Relaxed surfaces of AgAlSiTe4 (I-4)

Miller indices refer to the conventional cell with roughly a = 6.1 Å, c = 11.4 Å. A slab's termination, or an adsorbate's site, needn't be the most stable one. Unless it was free, the lattice is the bulk crystal's, which may come from another functional.

A (100) slab with H added as an adsorbate (Ag3Al3HSi3Te12, net moment 1 μB), relaxed in r2SCAN+rVV10 with the first 12 atoms held:
22
Lattice="6.1021 0 0 0 11.4096 0 0 0 23.9578" pbc="T T F"
Te 1.271 7.035 5.704
Te 4.611 9.997 6.234
Al 0.148 8.291 7.513
Ag 2.691 6.262 7.828
Si 3.391 10.994 8.051
Te 4.496 1.647 8.889
Te 1.352 4.177 9.192
Te 1.587 9.901 9.248
Te 4.664 7.263 9.402
Ag 0 0.26 10.729
Al 3.051 2.911 10.729
Si 0 5.663 10.729
Te 4.382 9.928 12.042
Te 1.406 7.244 12.103
Te 4.772 4.165 12.271
Te 1.598 1.651 12.536
Ag 3.49 6.218 13.52
Si 3.104 11.354 13.653
Al 5.954 8.67 13.754
H 4.018 0.702 14.546
Te 1.659 9.986 15.191
Te 4.408 7.656 15.566

A (100) slab with H added as an adsorbate (Ag3Al3HSi3Te12, net moment 1 μB), relaxed in r2SCAN+rVV10 with the first 12 atoms held:
22
Lattice="6.1021 0 0 0 11.4096 0 0 0 23.9578" pbc="T T F"
Te 1.271 7.035 5.704
Te 4.611 9.997 6.234
Al 0.148 8.291 7.513
Ag 2.691 6.262 7.828
Si 3.391 10.994 8.051
Te 4.496 1.647 8.889
Te 1.352 4.177 9.192
Te 1.587 9.901 9.248
Te 4.664 7.263 9.402
Ag 0 0.26 10.729
Al 3.051 2.911 10.729
Si 0 5.663 10.729
Te 1.421 7.267 12.08
Te 4.376 9.933 12.105
Te 4.791 4.145 12.267
Te 1.609 1.649 12.528
Ag 3.439 6.177 13.48
Al 6.038 8.719 13.744
Si 3.106 11.388 13.724
Te 1.615 10.05 15.232
Te 4.659 7.374 15.583
H 5.942 6.304 15.689
